Relaxed structures from a DFT study of these cases:
- Ti on Ga's site with added H near the interface of amorphous HfO2 on amorphous InGa3Zn2O8
- Ti on Ga's site near the interface of amorphous HfO2 on amorphous InGa3Zn2O8

They can include metastable forms and reference structures, such as a clean host or a free molecule. Learned potentials proposed many of the starting structures, and made any amorphous part.

A periodic cell (Ga29HHf40In10O160TiZn20, charge +2), relaxed in r2SCAN:
261
Lattice="11 0 0 0 11 0 0 0 25.96" pbc="T T T"
Ga 0.87 4.859 0.181
O 0.626 1.355 0.403
Ga 1.814 9.36 0.541
O 4.516 5.746 0.739
O 4.27 10.996 0.665
O 0.564 8.034 0.816
O 3.45 8.459 0.918
Zn 4.747 1.899 0.973
O 10.269 5.825 0.967
In 9.738 2.446 1.097
O 7.685 9.981 1.317
Zn 7.263 0.866 1.696
O 1.826 5.492 1.694
O 7.187 5.853 1.686
Zn 7.087 7.965 1.748
In 9.78 9.85 1.805
O 1.036 10.366 1.936
Zn 5.702 4.575 2.04
Ga 1.4 1.294 2.137
Ga 4.488 9.765 2.087
O 3.147 2.028 2.186
O 6.202 2.614 2.156
Ga 0.514 6.771 2.274
O 9.05 7.806 2.264
In 3.473 6.748 2.447
O 9.34 0.874 2.486
O 0.575 3.021 2.465
Ga 8.904 5.584 2.486
O 8.907 3.707 2.587
Zn 2.593 3.836 2.712
O 5.243 8.062 2.84
O 5.765 0.042 2.978
O 1.714 7.838 3.19
O 4.242 4.845 3.371
O 3.334 10.162 3.484
Zn 7.519 2.877 3.617
O 10.583 5.817 3.582
Zn 4.076 1.01 3.673
Ga 1.49 9.656 3.714
Ga 0.146 4.085 3.949
O 10.323 9.648 3.984
O 1.159 0.757 4.087
O 8.15 6.064 4.224
In 9.089 7.935 4.398
Ga 6.762 10.614 4.436
In 10.08 0.83 4.507
O 1.884 4.284 4.626
Ga 5.507 7.821 4.668
O 7.131 8.855 4.682
O 3.528 6.855 4.835
O 8.023 0.942 4.932
O 10.22 3.067 5.182
O 6.713 3.529 5.197
Ga 3.495 5.008 5.151
O 3.725 1.953 5.258
Ga 7.318 5.188 5.555
O 1.62 9.313 5.594
O 5.944 6.387 5.71
O 5.882 0.188 5.958
In 1.942 1.23 5.99
Ga 2.761 7.999 6.018
Zn 5.093 2.899 6.143
O 4.564 8.658 6.298
O 9.781 7.839 6.362
O 10.761 0.3 6.568
Zn 10.976 9.327 6.604
Ga 7.442 1.077 6.737
O 4.094 4.505 6.852
Ga 10.448 3.302 6.989
Ga 4.715 10.351 7.047
O 1.108 2.577 7.314
O 8.141 5.231 7.265
Zn 5.559 7.202 7.349
O 3.017 10.974 7.384
O 9.024 2.218 7.593
O 6.269 2.252 7.576
Ga 8.887 6.921 7.649
O 2.107 7.306 7.626
O 8.245 10.698 7.795
Zn 0.917 5.921 8.093
Ga 9.877 0.537 8.218
O 7.288 7.738 8.162
O 10.563 4.659 8.27
In 7.639 3.531 8.621
O 5.645 10.342 8.627
O 0.367 9.782 8.665
Ga 4.204 4.589 8.774
O 4.607 6.602 8.867
Ga 7.315 9.46 8.868
Ga 2.167 10.312 8.872
Zn 1.744 2.645 9.046
O 10.256 7.074 8.986
Zn 5.399 1.452 9.17
O 3.755 2.811 9.186
Ga 2.929 7.279 9.369
O 6.025 4.554 9.558
O 2.43 5.445 9.652
O 3.321 9.079 9.651
O 1.951 0.737 9.965
Ga 10.612 8.722 10.005
O 9.863 0.876 10.052
O 7.1 1.977 10.082
Ti 9.749 5.47 10.136
In 6.326 6.572 10.195
O 8.839 9.268 10.158
O 8.937 3.833 10.421
O 6.375 8.761 10.49
O 8.34 6.398 10.629
O 1.239 7.689 10.613
Ga 4.776 9.801 10.699
O 4.82 0.614 10.805
O 1.084 3.092 10.783
H 0.872 6.786 10.757
Ga 8.267 0.923 11.021
Zn 0.49 0.461 11.128
In 3.315 1.913 11.23
Zn 7.146 3.39 11.519
Ga 1.872 4.679 11.48
O 0.009 5.471 11.466
Ga 7.856 8.936 11.711
O 3.556 3.926 11.757
O 5.043 6.624 11.815
O 0.112 9.578 11.823
In 10.227 3.076 12.105
O 7.605 10.689 12.245
O 4.477 9.288 12.417
O 8.306 2.067 12.52
Ga 4.732 5.023 12.544
Ga 1.111 8.104 12.62
O 10.961 1.243 12.812
O 2.07 6.351 12.827
O 2.772 0.889 12.949
O 6.276 4.147 12.959
O 7.6 7.869 13.109
Zn 5.662 7.958 13.186
O 1.222 3.736 13.267
O 10.566 7.436 13.43
Zn 10.399 10.414 13.487
Zn 3.515 10.215 13.697
O 9.682 4.261 13.754
Hf 0.237 5.555 13.875
Hf 7.379 0.835 14.132
Hf 1.535 1.925 14.117
O 2.105 8.642 14.115
O 4.315 5.253 14.379
Zn 8.871 7.38 14.52
O 5.695 2.051 14.707
Hf 3.181 6.93 14.75
O 8.928 10.688 14.711
O 4.93 7.945 14.963
Hf 5.79 4.048 15.051
O 0.588 10.886 15.052
O 8.428 2.152 15.339
O 6.113 10.621 15.261
O 1.648 5.659 15.362
O 2.961 2.427 15.492
O 7.374 5.094 15.578
O 10.083 5.945 15.604
O 3.322 10.569 15.573
O 0.277 2.315 15.679
Hf 9.177 4.075 15.831
Hf 9.93 0.873 16.105
Hf 4.582 1.02 16.134
O 7.957 7.968 16.086
Hf 1.542 9.489 16.201
Hf 6.156 8.885 16.458
O 2.695 7.684 16.613
O -0.001 8.112 16.687
O 5.419 3.951 17.012
O 10.964 4.15 17.094
Hf 0.704 6.226 17.109
Hf 1.805 3.026 17.154
O 5.482 7.189 17.538
O 10.183 10.394 17.469
O 5.939 1.214 17.608
O 8.44 4.271 17.702
Hf 9.143 8.513 17.722
Hf 6.85 5.633 17.809
O 9.501 1.838 17.872
O 3.491 1.91 17.885
O 7.511 9.728 17.888
O 2.164 10.099 17.92
O 2.199 4.847 18.015
O 4.955 9.713 17.964
O 1.031 1.779 18.509
Hf 3.681 8.09 18.462
O 8.249 6.867 18.638
Hf 5.274 2.857 18.808
Hf 10.045 3.656 18.922
O 10.75 5.784 18.914
O 1.65 7.521 18.983
Hf 10.069 0.418 19.246
Hf 6.407 10.955 19.232
Hf 2.672 0.525 19.329
O 6.071 4.782 19.414
O 10.135 8.472 19.526
O 3.836 6.471 19.685
O 6.913 2.107 19.794
Hf 1.777 5.632 19.941
O 4.623 0.951 19.988
O 3.246 9.432 20.105
O 8.361 10.819 20.118
O 0.773 10.811 20.177
O 0.726 3.903 20.312
O 8.837 4.547 20.256
O 9.861 2.088 20.449
O 4.183 3.46 20.433
Hf 9.462 6.522 20.444
Hf 0.966 8.792 20.522
O 6.136 9.768 20.94
O 2.352 1.632 21.125
Hf 4.737 5.338 21.192
Hf 7.604 3.267 21.291
O 0.405 6.808 21.267
O 8.045 7.701 21.299
Hf 0.544 2.301 21.547
O 2.652 5.603 21.758
Hf 8.102 9.643 21.808
Hf 4.365 9.061 21.874
O 10.271 9.485 21.927
Hf 4.202 2.026 22.004
O 6.635 4.915 21.98
O 5.29 7.196 22.02
O 2.272 8.454 22.162
O 6.221 2.154 22.504
O 9.14 5.732 22.462
O 4.218 10.981 22.521
O 8.705 2.825 22.932
O 4.238 3.985 22.901
Hf 7.239 6.691 22.939
O 0.475 3.493 23.135
Hf 1.621 6.777 23.088
O 0.427 0.946 23.235
O 7.199 8.718 23.485
O 8.67 10.77 23.495
Hf 10.662 10.16 23.742
Hf 9.653 4.399 23.872
O 3.164 1.734 24.022
O 0.305 8.209 23.971
O 4.269 8.939 24.019
Hf 7.106 2.211 24.404
O 3.093 6.368 24.416
O 0.304 5.803 24.526
O 5.785 5.971 24.459
Hf 3.919 10.879 24.557
O 6.067 0.324 24.694
Hf 1.264 2.188 24.674
O 8.476 6.587 24.728
Hf 4.135 4.487 24.785
O 1.91 10.313 24.952
O 8.027 3.939 25.053
Hf 7.492 9.968 25.144
Hf 4.63 7.466 25.348
O 5.423 3.016 25.413
Hf 10.181 7.371 25.416
O 10.669 3.506 25.533
O 2.328 3.828 25.482
O 9.609 9.433 25.522
Zn 7.193 5.495 25.786
O 8.21 1.3 25.892
O 6.287 8.397 25.954

A periodic cell (Ga29HHf40In10O160TiZn20, charge +2), relaxed in r2SCAN:
261
Lattice="11 0 0 0 11 0 0 0 25.96" pbc="T T T"
O 6.241 8.42 0.004
Ga 0.86 4.9 0.133
O 0.625 1.428 0.495
Ga 1.799 9.411 0.554
O 4.332 10.959 0.652
O 4.502 5.735 0.784
Zn 4.836 1.851 0.939
O 10.273 5.869 0.929
O 0.426 8.186 0.87
O 3.403 8.461 0.916
In 9.721 2.435 1.05
O 7.722 9.953 1.306
O 1.821 5.615 1.603
Zn 7.302 0.832 1.694
O 7.189 5.834 1.707
Zn 7.092 7.957 1.734
In 9.813 9.809 1.802
Zn 5.687 4.565 2.025
O 1.086 10.414 1.968
O 3.227 1.992 2.127
O 6.239 2.634 2.106
Ga 4.517 9.781 2.093
Ga 1.451 1.324 2.199
Ga 0.481 6.831 2.25
Zn 2.694 3.876 2.266
O 9.024 7.768 2.326
O 9.361 0.868 2.461
O 8.954 3.704 2.534
Ga 8.918 5.589 2.506
In 3.45 6.809 2.463
O 0.836 3.151 2.557
O 5.261 8.09 2.815
O 5.792 0.077 2.975
O 1.686 7.873 3.188
O 4.097 4.8 3.337
O 3.382 10.167 3.512
Zn 7.565 2.864 3.562
O 10.612 5.82 3.551
Zn 4.072 1.039 3.708
Ga 1.521 9.688 3.731
Ga 0.276 4.153 3.996
O 10.315 9.643 3.983
O 1.187 0.759 4.1
O 8.21 6.007 4.285
In 9.065 7.94 4.444
Ga 6.761 10.632 4.446
In 10.092 0.802 4.482
Ga 5.48 7.864 4.662
O 7.116 8.87 4.706
O 3.566 6.923 4.769
O 8.04 0.932 4.949
O 10.293 2.974 5.036
O 6.577 3.488 5.052
O 1.72 4.726 5.135
Ga 3.577 5.05 5.136
O 3.6 2.065 5.223
Ga 7.195 5.12 5.474
O 5.889 6.378 5.644
O 1.643 9.344 5.607
O 5.845 0.232 5.939
Ga 2.817 8.049 6.016
In 1.892 1.239 6.058
Zn 5.039 2.857 6.162
O 4.605 8.659 6.308
O 9.792 7.823 6.396
O 10.803 0.314 6.556
Zn 10.996 9.31 6.631
Zn 1.202 5.637 6.734
Ga 7.447 1.052 6.752
Ga 10.37 3.337 6.829
O 4.118 4.524 6.852
Ga 4.748 10.337 7.076
O 7.88 5.108 7.216
O 10.481 5.113 7.297
O 3.061 0.017 7.396
O 1.011 2.648 7.357
Zn 5.652 7.143 7.359
Ga 9.034 6.552 7.477
O 2.049 7.192 7.491
O 6.264 2.241 7.559
O 9.029 2.258 7.58
O 8.3 10.697 7.792
Ga 9.921 0.581 8.204
O 7.425 7.574 8.182
In 7.579 3.555 8.624
O 0.394 9.792 8.633
O 5.754 10.273 8.593
Ga 4.165 4.639 8.819
O 4.546 6.645 8.825
Ga 7.438 9.343 8.821
H 10.951 6.522 8.858
Ga 2.199 10.334 8.882
Zn 5.418 1.454 9.149
Zn 1.736 2.713 9.066
O 10.083 6.863 9.137
O 3.755 2.822 9.167
Ga 2.716 7.226 9.326
O 3.344 9.041 9.529
O 5.981 4.578 9.633
O 2.523 5.383 9.716
O 1.931 0.775 9.945
O 9.913 0.911 10.038
O 7.13 2.013 10.081
Ga 10.751 8.861 10.121
In 6.244 6.608 10.182
O 8.932 9.231 10.158
O 8.842 4.136 10.314
O 1.185 7.705 10.533
O 6.434 8.755 10.464
Ga 4.804 9.755 10.601
O 4.796 0.577 10.708
Ti 9.534 5.741 10.671
O 1.082 3.14 10.819
Ga 8.317 0.939 10.999
O 8.166 6.712 11.142
Zn 0.538 0.52 11.191
In 3.342 1.916 11.203
Zn 7.118 3.383 11.534
Ga 1.91 4.755 11.456
O 10.924 5.304 11.735
Ga 7.9 8.887 11.71
O 3.546 3.885 11.836
O 5.081 6.614 11.891
O 0.179 9.62 11.865
In 10.315 3.084 12.197
O 7.658 10.71 12.204
O 4.508 9.284 12.339
O 8.384 2.124 12.461
Ga 1.161 7.972 12.469
Ga 4.746 4.996 12.565
O 2.095 6.252 12.795
O 2.788 0.861 12.897
O 10.986 1.225 12.887
O 6.283 4.11 13.007
Zn 5.69 8.002 13.194
O 7.611 8.157 13.32
O 1.224 3.662 13.406
O 10.601 7.402 13.399
Zn 10.422 10.35 13.506
Zn 3.477 10.159 13.605
O 9.671 4.235 13.848
Hf 0.256 5.513 13.928
O 2.132 8.562 14.023
Hf 7.424 0.799 14.121
Hf 1.619 1.87 14.162
O 4.32 5.227 14.402
Zn 8.949 7.452 14.545
O 5.748 2.013 14.736
Hf 3.208 6.914 14.734
O 8.945 10.66 14.725
O 4.946 7.933 14.971
Hf 5.756 4.005 15.09
O 0.571 10.785 15.062
O 8.491 2.129 15.337
O 6.156 10.598 15.257
O 1.681 5.671 15.387
O 3.075 2.429 15.501
O 3.314 10.558 15.492
O 7.34 5.06 15.64
O 10.087 5.953 15.648
O 0.438 2.167 15.796
Hf 9.141 4.082 15.864
Hf 9.963 0.839 16.117
Hf 4.617 0.952 16.131
O 7.983 7.905 16.138
Hf 1.595 9.449 16.172
Hf 6.187 8.853 16.436
O 2.742 7.676 16.608
O 0.023 8.11 16.712
O 5.406 3.961 17.064
O 10.977 4.119 17.071
Hf 0.707 6.209 17.115
Hf 1.854 2.995 17.172
O 10.127 10.38 17.506
O 5.974 1.212 17.608
O 5.508 7.191 17.571
Hf 9.152 8.491 17.746
O 8.455 4.264 17.766
Hf 6.864 5.617 17.839
O 9.547 1.839 17.881
O 3.513 1.856 17.887
O 4.938 9.736 17.884
O 7.499 9.684 17.907
O 2.15 10.118 17.894
O 2.204 4.827 18.033
Hf 3.714 8.078 18.45
O 1.069 1.817 18.595
O 8.258 6.845 18.689
Hf 5.284 2.834 18.815
Hf 10.094 3.648 18.932
O 10.774 5.762 18.93
O 1.679 7.511 18.986
Hf 6.422 10.944 19.209
Hf 10.08 0.423 19.262
Hf 2.688 0.506 19.33
O 6.12 4.741 19.466
O 10.152 8.433 19.546
O 3.866 6.452 19.678
O 6.931 2.092 19.792
Hf 1.804 5.622 19.943
O 4.642 0.943 19.993
O 3.28 9.424 20.085
O 8.365 10.81 20.109
O 0.785 10.789 20.183
O 8.9 4.536 20.311
O 4.178 3.451 20.432
O 0.753 3.91 20.366
O 9.889 2.082 20.462
Hf 9.476 6.517 20.47
Hf 0.979 8.776 20.506
O 6.132 9.742 20.901
O 2.376 1.584 21.154
Hf 4.756 5.33 21.194
Hf 7.6 3.282 21.264
O 0.423 6.8 21.285
O 8.049 7.688 21.327
Hf 0.581 2.282 21.549
O 2.682 5.619 21.764
Hf 8.08 9.639 21.793
Hf 4.378 9.053 21.869
O 10.253 9.466 21.924
Hf 4.222 2.016 21.997
O 6.647 4.921 22.012
O 5.284 7.186 22.037
O 2.289 8.464 22.143
O 6.235 2.157 22.496
O 9.145 5.762 22.537
O 4.255 10.971 22.529
O 8.726 2.803 22.894
O 4.243 3.975 22.898
Hf 7.226 6.703 22.969
Hf 1.645 6.795 23.079
O 0.547 3.463 23.158
O 0.412 0.951 23.266
O 7.116 8.754 23.454
O 8.64 10.779 23.464
Hf 10.632 10.166 23.718
Hf 9.706 4.336 23.814
O 3.193 1.742 24.035
O 0.371 8.248 23.998
O 4.222 8.923 24.032
Hf 7.127 2.217 24.379
O 3.084 6.337 24.436
O 0.295 5.817 24.486
O 5.771 5.96 24.497
Hf 3.944 10.875 24.557
O 6.082 0.343 24.691
Hf 1.299 2.147 24.712
Hf 4.151 4.475 24.774
O 8.398 6.757 24.785
O 8.066 3.97 25.004
O 1.916 10.417 24.997
Hf 7.482 9.95 25.124
O 5.459 3.025 25.391
Hf 10.175 7.387 25.377
Hf 4.603 7.461 25.369
O 10.69 3.516 25.524
O 9.582 9.452 25.466
O 2.353 3.809 25.569
Zn 7.234 5.498 25.794
O 8.219 1.311 25.88

A periodic cell (Ga29HHf40In10O160TiZn20, charge +2), relaxed in r2SCAN:
261
Lattice="11 0 0 0 11 0 0 0 25.96" pbc="T T T"
O 6.335 8.4 0.007
Ga 0.909 4.864 0.188
O 0.678 1.343 0.367
Ga 1.847 9.373 0.553
O 4.556 5.753 0.73
O 4.31 10.988 0.664
O 0.569 8.069 0.838
O 10.316 5.848 0.947
O 3.479 8.463 0.915
Zn 4.807 1.886 0.99
In 9.793 2.438 1.104
O 7.743 9.962 1.332
Zn 7.334 0.853 1.741
O 1.869 5.509 1.685
O 7.226 5.869 1.711
Zn 7.127 7.977 1.794
In 9.819 9.802 1.86
O 1.065 10.37 1.947
Zn 5.752 4.576 2.043
Ga 1.44 1.286 2.126
O 6.26 2.615 2.145
Ga 4.531 9.765 2.097
O 3.191 2.017 2.179
Ga 0.546 6.779 2.282
O 0.634 3.023 2.4
O 9.073 7.777 2.378
O 9.379 0.86 2.493
Ga 8.939 5.625 2.538
In 3.506 6.757 2.454
O 8.955 3.735 2.556
Zn 2.655 3.833 2.693
O 5.275 8.068 2.849
O 5.81 0.038 2.988
O 1.746 7.852 3.183
O 4.29 4.857 3.354
O 3.372 10.154 3.489
Zn 7.581 2.922 3.607
O 10.634 5.795 3.573
Zn 4.103 0.997 3.686
Ga 1.527 9.661 3.741
Ga 0.198 4.063 3.899
O 10.334 9.627 4.033
O 1.188 0.739 4.077
O 8.219 6.035 4.31
In 10.103 0.786 4.532
Ga 6.774 10.61 4.475
O 1.936 4.283 4.585
In 9.111 7.919 4.555
Ga 5.506 7.827 4.694
O 7.138 8.848 4.718
O 3.55 6.865 4.827
O 8.051 0.911 4.981
O 10.285 2.956 5.059
Ga 3.553 5.007 5.131
O 3.731 1.961 5.246
O 6.718 3.537 5.156
Ga 7.304 5.187 5.609
O 1.63 9.303 5.612
O 5.924 6.383 5.725
O 5.862 0.216 5.969
In 1.94 1.256 5.978
Ga 2.804 8.01 6.032
Zn 5.145 2.844 6.127
O 4.6 8.67 6.327
O 10.842 0.319 6.629
O 9.748 7.861 6.557
Zn 0.01 9.302 6.7
Ga 7.431 1.061 6.774
Ga 10.484 3.37 6.833
O 4.109 4.442 6.823
Ga 4.726 10.36 7.097
O 1.173 2.722 7.268
O 10.563 5.119 7.375
O 7.978 5.229 7.353
Zn 5.725 7.253 7.388
O 3.01 10.994 7.395
O 6.328 2.294 7.596
O 9.129 2.32 7.603
O 2.12 7.316 7.605
Ga 9.204 6.604 7.815
O 8.275 10.735 7.83
Zn 1.251 5.605 7.851
Ga 9.876 0.63 8.226
O 7.363 7.66 8.357
O 5.72 10.407 8.636
In 7.719 3.585 8.67
Ga 4.302 4.538 8.717
O 0.368 9.712 8.73
O 4.612 6.586 8.825
Zn 1.94 2.324 8.917
Ga 7.356 9.435 8.942
Ga 2.17 10.215 8.853
Zn 5.503 1.423 9.23
O 3.856 2.74 9.243
Ga 2.937 7.284 9.321
O 2.511 5.273 9.353
O 10.015 6.953 9.495
O 3.439 9.08 9.549
O 6.027 4.546 9.631
O 2.103 0.618 10.012
O 9.89 0.958 10.064
O 7.222 1.978 10.063
Ga 10.521 8.68 10.064
In 6.281 6.603 10.181
O 8.774 9.431 10.281
O 8.831 4.263 10.446
O 0.94 2.9 10.512
O 1.428 7.646 10.559
O 6.277 8.786 10.596
H 0.999 6.739 10.722
Ga 4.718 9.802 10.783
Ga 1.82 4.439 10.92
O 4.958 0.609 10.954
Ga 8.267 0.798 11.031
Zn 0.553 0.413 11.076
In 3.414 1.862 11.334
O 0.412 5.476 11.319
Ti 9.498 5.826 11.296
O 8.025 6.873 11.313
Zn 7.124 3.41 11.5
O 3.343 3.918 11.775
O 5 6.573 11.848
Ga 7.771 8.78 11.84
O 0.104 9.55 11.792
In 10.19 2.974 11.855
O 7.551 10.638 12.285
O 8.265 2.06 12.496
O 4.181 9.256 12.451
Ga 4.548 5.007 12.582
Ga 1.098 8.102 12.572
O 10.835 1.146 12.689
O 10.433 7.199 12.837
O 5.981 3.884 12.893
O 9.485 4.755 12.887
O 2.598 0.965 12.987
O 2.151 6.53 12.998
O 0.91 3.592 13.198
Zn 5.477 7.974 13.177
Zn 10.192 10.44 13.395
O 7.402 8.118 13.53
Hf 0.379 5.492 13.645
Zn 3.237 10.243 13.72
Hf 7.178 0.838 14.055
Hf 1.247 1.855 14.195
O 1.801 8.707 14.251
O 4.31 5.246 14.453
Zn 8.368 6.782 14.573
O 8.742 10.707 14.673
O 5.396 1.921 14.793
Hf 3.085 6.952 14.802
Hf 5.763 3.926 15.008
O 4.828 7.963 15.012
O 0.39 0.041 15.109
O 10.517 2.459 15.225
O 7.436 5.005 15.201
O 6.048 10.533 15.237
O 1.62 5.606 15.321
O 10.07 5.732 15.316
O 8.009 2.169 15.368
O 2.439 2.602 15.591
O 3.052 10.667 15.584
Hf 9.15 3.954 15.818
Hf 9.653 0.871 16.056
Hf 4.647 0.683 16.29
O 7.816 7.562 16.347
Hf 1.305 9.558 16.269
Hf 6.154 8.794 16.399
O 2.497 7.705 16.648
O 10.831 8.003 16.668
O 5.565 4.068 17.012
Hf 0.673 6.168 17.018
O 0.052 4.042 17.08
Hf 1.94 3.12 17.388
O 10.262 10.371 17.41
O 6.078 1.259 17.639
O 8.471 4.396 17.605
O 5.392 7.286 17.627
O 4.854 9.879 17.643
O 9.458 1.865 17.849
Hf 6.838 5.77 17.806
Hf 9.109 8.463 17.79
O 7.515 9.745 17.817
O 3.596 1.918 17.899
O 2.254 5.032 18.004
O 2.163 10.043 17.967
Hf 3.587 8.196 18.433
O 1.052 1.668 18.474
Hf 5.392 2.91 18.781
O 8.208 6.893 18.812
Hf 10.06 3.67 18.905
O 10.741 5.803 18.869
O 1.632 7.628 19.079
Hf 10.213 0.449 19.177
Hf 6.564 0.059 19.261
Hf 2.772 0.488 19.352
O 6.087 4.897 19.402
O 10.119 8.499 19.557
O 3.805 6.557 19.707
O 7.015 2.179 19.814
Hf 1.787 5.732 19.94
O 4.745 0.971 19.979
O 3.425 9.518 20.076
O 8.484 10.852 20.092
O 0.821 3.885 20.168
O 8.861 4.542 20.228
O 0.847 10.829 20.227
O 9.96 2.101 20.41
O 4.286 3.473 20.409
Hf 9.471 6.507 20.476
Hf 0.916 8.823 20.603
O 6.241 9.804 20.915
O 2.443 1.654 21.081
Hf 4.755 5.38 21.16
O 0.405 6.801 21.301
Hf 7.653 3.315 21.358
O 8.137 7.73 21.377
Hf 0.628 2.316 21.511
O 2.666 5.588 21.75
Hf 8.173 9.678 21.828
Hf 4.455 9.084 21.864
Hf 4.28 2.051 22.002
O 6.651 4.945 21.975
O 5.348 7.217 22.013
O 10.332 9.494 21.97
O 2.348 8.451 22.107
O 4.297 0 22.518
O 6.282 2.168 22.52
O 9.133 5.675 22.457
O 4.282 4.001 22.89
O 8.763 2.811 22.956
Hf 7.265 6.711 22.963
O 0.52 3.507 23.09
Hf 1.69 6.787 23.094
O 0.495 0.96 23.202
O 7.217 8.761 23.484
O 8.734 10.79 23.512
Hf 10.735 10.187 23.789
Hf 9.703 4.394 23.884
O 3.213 1.739 24.005
O 0.397 8.232 23.979
O 4.31 8.947 24.015
Hf 7.151 2.212 24.438
O 3.153 6.378 24.406
O 0.353 5.807 24.503
O 5.837 5.985 24.469
Hf 3.968 10.885 24.558
O 6.114 0.33 24.708
Hf 1.316 2.203 24.656
O 8.522 6.624 24.722
Hf 4.19 4.497 24.784
O 1.947 10.317 24.95
O 8.066 3.959 25.055
Hf 7.545 9.974 25.162
O 5.462 3.016 25.413
Hf 10.244 7.376 25.4
Hf 4.677 7.482 25.365
O 10.721 3.505 25.524
O 2.372 3.845 25.462
O 9.655 9.431 25.522
Zn 7.259 5.523 25.808
O 8.256 1.299 25.909
